Relaxed crystal structures

ScSbN (I4/mmm), relaxed in r2SCAN+rVV10:
{"group": "I4/mmm", "cell": {"a": 3.118, "c": 22.433}, "sites": [["Sc", "4e", 0, 0, 0.2006], ["Sb", "4e", 0, 0, 0.4352], ["N", "4e", 0, 0, 0.2969]]}

ScSbN (I4/mmm), relaxed in r2SCAN+rVV10:
{"group": "I4/mmm", "cell": {"a": 3.105, "c": 23.263}, "sites": [["Sc", "4e", 0, 0, 0.2976], ["Sb", "4e", 0, 0, 0.4396], ["N", "4e", 0, 0, 0.2041]]}

ScSbN (P3m1), relaxed in r2SCAN+rVV10:
{"group": "P3m1", "cell": {"a": 3.245, "c": 11.194}, "sites": [["Sb", "1a", 0, 0, 0], ["Sc", "1b", "1/3", "2/3", 0.218], ["N", "1c", "2/3", "1/3", 0.3131], ["Sc", "1a", 0, 0, 0.4462], ["N", "1b", "1/3", "2/3", 0.5378], ["Sb", "1c", "2/3", "1/3", 0.7018]]}

ScSbN (Pmma), relaxed in r2SCAN+rVV10:
{"group": "Pmma", "cell": {"a": 4.438, "b": 70.515, "c": 4.48}, "sites": [["Sc", "2e", 0.25, 0, 0.25], ["Sc", "4k", 0.25, 0.032, 0.75], ["Sc", "4k", 0.25, 0.0639, 0.25], ["Sc", "4k", 0.25, 0.0959, 0.75], ["Sc", "4k", 0.25, 0.1278, 0.25], ["Sc", "4k", 0.25, 0.1598, 0.7501], ["Sc", "4k", 0.25, 0.1912, 0.2505], ["Sb", "2f", 0.25, 0.5, 0.211], ["Sb", "4k", 0.25, 0.2381, 0.2066], ["Sb", "4k", 0.25, 0.2793, 0.2859], ["Sb", "4k", 0.25, 0.3253, 0.2089], ["Sb", "4k", 0.25, 0.3682, 0.2874], ["Sb", "4k", 0.25, 0.4125, 0.2106], ["Sb", "4k", 0.25, 0.4561, 0.2884], ["N", "2e", 0.25, 0, 0.75], ["N", "4k", 0.25, 0.0319, 0.25], ["N", "4k", 0.25, 0.0639, 0.75], ["N", "4k", 0.25, 0.0958, 0.25], ["N", "4k", 0.25, 0.1277, 0.75], ["N", "4k", 0.25, 0.1598, 0.2501], ["N", "4k", 0.25, 0.1908, 0.75]]}

ScSbN (P4mm), relaxed in r2SCAN+rVV10:
{"group": "P4mm", "cell": {"a": 3.143, "c": 138.718}, "sites": [["Sc", "1a", 0, 0, 0.0002], ["N", "1b", 0.5, 0.5, 0.0005], ["N", "1a", 0, 0, 0.0163], ["Sc", "1b", 0.5, 0.5, 0.0162], ["Sc", "1a", 0, 0, 0.0325], ["N", "1b", 0.5, 0.5, 0.0326], ["N", "1a", 0, 0, 0.0489], ["Sc", "1b", 0.5, 0.5, 0.0488], ["Sc", "1a", 0, 0, 0.065], ["N", "1b", 0.5, 0.5, 0.0651], ["N", "1a", 0, 0, 0.0814], ["Sc", "1b", 0.5, 0.5, 0.0813], ["Sc", "1a", 0, 0, 0.0976], ["N", "1b", 0.5, 0.5, 0.0977], ["N", "1a", 0, 0, 0.1139], ["Sc", "1b", 0.5, 0.5, 0.1138], ["Sc", "1a", 0, 0, 0.1301], ["N", "1b", 0.5, 0.5, 0.1302], ["N", "1a", 0, 0, 0.1465], ["Sc", "1b", 0.5, 0.5, 0.1464], ["Sc", "1a", 0, 0, 0.1626], ["N", "1b", 0.5, 0.5, 0.1627], ["N", "1a", 0, 0, 0.179], ["Sc", "1b", 0.5, 0.5, 0.1789], ["Sc", "1a", 0, 0, 0.1952], ["N", "1b", 0.5, 0.5, 0.1953], ["N", "1a", 0, 0, 0.2116], ["Sc", "1b", 0.5, 0.5, 0.2114], ["Sc", "1a", 0, 0, 0.2277], ["N", "1b", 0.5, 0.5, 0.2278], ["N", "1a", 0, 0, 0.2441], ["Sc", "1b", 0.5, 0.5, 0.244], ["Sc", "1a", 0, 0, 0.2602], ["N", "1b", 0.5, 0.5, 0.2604], ["N", "1a", 0, 0, 0.2766], ["Sc", "1b", 0.5, 0.5, 0.2765], ["Sc", "1a", 0, 0, 0.2928], ["N", "1b", 0.5, 0.5, 0.2929], ["N", "1a", 0, 0, 0.3092], ["Sc", "1b", 0.5, 0.5, 0.309], ["Sc", "1a", 0, 0, 0.3253], ["N", "1b", 0.5, 0.5, 0.3254], ["N", "1a", 0, 0, 0.3417], ["Sc", "1b", 0.5, 0.5, 0.3415], ["Sc", "1a", 0, 0, 0.3578], ["N", "1b", 0.5, 0.5, 0.358], ["N", "1a", 0, 0, 0.3742], ["Sc", "1b", 0.5, 0.5, 0.3741], ["Sc", "1a", 0, 0, 0.3903], ["N", "1b", 0.5, 0.5, 0.3906], ["N", "1a", 0, 0, 0.4063], ["Sc", "1b", 0.5, 0.5, 0.4064], ["Sb", "1a", 0, 0, 0.4269], ["Sb", "1a", 0, 0, 0.4483], ["Sb", "1a", 0, 0, 0.4709], ["Sb", "1a", 0, 0, 0.4926], ["Sb", "1a", 0, 0, 0.5148], ["Sb", "1a", 0, 0, 0.5367], ["Sb", "1a", 0, 0, 0.5587], ["Sb", "1a", 0, 0, 0.5807], ["Sb", "1a", 0, 0, 0.6027], ["Sb", "1a", 0, 0, 0.6247], ["Sb", "1a", 0, 0, 0.6467], ["Sb", "1a", 0, 0, 0.6688], ["Sb", "1a", 0, 0, 0.6906], ["Sb", "1a", 0, 0, 0.7128], ["Sb", "1a", 0, 0, 0.7347], ["Sb", "1a", 0, 0, 0.7567], ["Sb", "1a", 0, 0, 0.7787], ["Sb", "1a", 0, 0, 0.8006], ["Sb", "1a", 0, 0, 0.8228], ["Sb", "1a", 0, 0, 0.8446], ["Sb", "1a", 0, 0, 0.8669], ["Sb", "1a", 0, 0, 0.8886], ["Sb", "1a", 0, 0, 0.9109], ["Sb", "1a", 0, 0, 0.9325], ["Sb", "1a", 0, 0, 0.9555], ["Sb", "1a", 0, 0, 0.9763]]}

ScSbN (C2/m), no spin, relaxed in r2SCAN+rVV10:
{"group": "C2/m", "cell": {"a": 46.88, "b": 3.177, "c": 4.437, "beta": 91.9}, "sites": [["Sb", "4i", 0.027, 0, 0.2308], ["Sb", "4i", 0.0671, 0, 0.7605], ["Sb", "4i", 0.127, 0, 0.1316], ["N", "4i", 0.1679, 0.5, 0.2351], ["Sc", "4i", 0.1658, 0.5, 0.7126], ["N", "4i", 0.1978, 0, 0.734], ["Sc", "4i", 0.199, 0, 0.2289], ["N", "4i", 0.2339, 0.5, 0.2447], ["Sc", "4i", 0.2333, 0.5, 0.7434]]}

ScSbN (P21/m), relaxed in r2SCAN+rVV10:
{"group": "P2_1/m", "cell": {"a": 4.492, "b": 4.459, "c": 69.424, "beta": 88.07}, "sites": [["Sb", "2e", 0.7872, 0.25, 0.0016], ["Sb", "2e", 0.3201, 0.75, 0.0466], ["Sb", "2e", 0.7458, 0.25, 0.0435], ["Sb", "2e", 0.8537, 0.25, 0.0917], ["Sb", "2e", 0.2795, 0.75, 0.0886], ["Sb", "2e", 0.3863, 0.75, 0.1368], ["Sb", "2e", 0.8122, 0.25, 0.1336], ["Sb", "2e", 0.9165, 0.25, 0.1814], ["Sb", "2e", 0.3431, 0.75, 0.1789], ["Sb", "2e", 0.4376, 0.75, 0.2263], ["Sb", "2e", 0.8658, 0.25, 0.2231], ["Sb", "2e", 0.8782, 0.25, 0.272], ["Sb", "2e", 0.3836, 0.75, 0.2692], ["N", "2e", 0.75, 0.25, 0.5], ["Sc", "2e", 0.25, 0.25, 0.5], ["N", "2e", 0.2669, 0.25, 0.4675], ["N", "2e", 0.7669, 0.75, 0.4675], ["Sc", "2e", 0.7668, 0.25, 0.4677], ["Sc", "2e", 0.2668, 0.75, 0.4677], ["N", "2e", 0.7838, 0.25, 0.435], ["N", "2e", 0.2837, 0.75, 0.4351], ["Sc", "2e", 0.2836, 0.25, 0.4354], ["Sc", "2e", 0.7836, 0.75, 0.4354], ["N", "2e", 0.3007, 0.25, 0.4026], ["N", "2e", 0.8006, 0.75, 0.4026], ["Sc", "2e", 0.8003, 0.25, 0.4032], ["Sc", "2e", 0.3004, 0.75, 0.4031], ["N", "2e", 0.8177, 0.25, 0.3699], ["N", "2e", 0.3172, 0.75, 0.3704], ["Sc", "2e", 0.3171, 0.25, 0.3709], ["Sc", "2e", 0.8172, 0.75, 0.3709], ["N", "2e", 0.3347, 0.25, 0.3375], ["N", "2e", 0.8342, 0.75, 0.3375], ["Sc", "2e", 0.8338, 0.25, 0.3388], ["Sc", "2e", 0.3342, 0.75, 0.3384], ["N", "2e", 0.8514, 0.25, 0.3046], ["N", "2e", 0.3491, 0.75, 0.3071], ["Sc", "2e", 0.3505, 0.25, 0.3064], ["Sc", "2e", 0.8507, 0.75, 0.3064]]}

ScSbN (P4/nmm), relaxed in r2SCAN+rVV10:
{"group": "P4/nmm", "origin": 2, "cell": {"a": 4.04, "c": 6.929}, "sites": [["N", "2a", 0.75, 0.25, 0], ["Sc", "2c", 0.25, 0.25, 0.0874], ["Sb", "2c", 0.25, 0.25, 0.5762]]}

ScSbO (P4/nmm), relaxed in r2SCAN+rVV10:
{"group": "P4/nmm", "origin": 2, "cell": {"a": 3.928, "c": 6.79}, "sites": [["O", "2a", 0.75, 0.25, 0], ["Sc", "2c", 0.25, 0.25, 0.1247], ["Sb", "2c", 0.25, 0.25, 0.5752]]}

ScSbN (C2/m), relaxed in r2SCAN+rVV10:
{"group": "C2/m", "cell": {"a": 4.443, "b": 4.44, "c": 139.194, "beta": 90.11}, "sites": [["Sc", "4i", 0.2505, 0, 0.0081], ["N", "4i", 0.7505, 0, 0.0081], ["Sc", "4i", 0.7514, 0, 0.0243], ["N", "4i", 0.2514, 0, 0.0243], ["Sc", "4i", 0.2523, 0, 0.0405], ["N", "4i", 0.7523, 0, 0.0405], ["Sc", "4i", 0.7533, 0, 0.0567], ["N", "4i", 0.2533, 0, 0.0567], ["Sc", "4i", 0.2542, 0, 0.073], ["N", "4i", 0.7542, 0, 0.073], ["Sc", "4i", 0.7551, 0, 0.0892], ["N", "4i", 0.2551, 0, 0.0892], ["Sc", "4i", 0.2561, 0, 0.1054], ["N", "4i", 0.7561, 0, 0.1054], ["Sc", "4i", 0.757, 0, 0.1216], ["N", "4i", 0.257, 0, 0.1216], ["Sc", "4i", 0.2579, 0, 0.1378], ["N", "4i", 0.7579, 0, 0.1378], ["Sc", "4i", 0.7588, 0, 0.154], ["N", "4i", 0.2589, 0, 0.154], ["Sc", "4i", 0.2597, 0, 0.1703], ["N", "4i", 0.7598, 0, 0.1702], ["Sc", "4i", 0.7605, 0, 0.1865], ["N", "4i", 0.261, 0, 0.1865], ["Sc", "4i", 0.2614, 0, 0.2024], ["N", "4i", 0.7639, 0, 0.2022], ["Sb", "4i", 0.5242, 0, 0.225], ["Sb", "4i", 0.4781, 0, 0.2459], ["Sb", "4i", 0.4864, 0, 0.269], ["Sb", "4i", 0.4841, 0, 0.2906], ["Sb", "4i", 0.4861, 0, 0.313], ["Sb", "4i", 0.4875, 0, 0.3347], ["Sb", "4i", 0.49, 0, 0.357], ["Sb", "4i", 0.4922, 0, 0.3789], ["Sb", "4i", 0.4938, 0, 0.401], ["Sb", "4i", 0.4961, 0, 0.4229], ["Sb", "4i", 0.4969, 0, 0.445], ["Sb", "4i", 0.4987, 0, 0.467], ["Sb", "4i", 0.4993, 0, 0.4889]]}

ScSbN (Cmce), relaxed in r2SCAN+rVV10:
{"group": "Cmce", "cell": {"a": 4.432, "b": 87.611, "c": 4.476}, "sites": [["Sc", "8f", 0, 0.1603, 0.0005], ["Sc", "8f", 0, 0.1856, 0.5001], ["Sc", "8f", 0, 0.2114, 0], ["Sc", "8f", 0, 0.2371, 0.5], ["Sb", "8f", 0, 0.018, 0.0377], ["Sb", "8f", 0, 0.0523, 0.9597], ["Sb", "8f", 0, 0.0895, 0.0361], ["Sb", "8f", 0, 0.1226, 0.957], ["N", "8f", 0, 0.1606, 0.5001], ["N", "8f", 0, 0.1856, 0.0001], ["N", "8f", 0, 0.2115, 0.5], ["N", "8f", 0, 0.2371, 0]]}
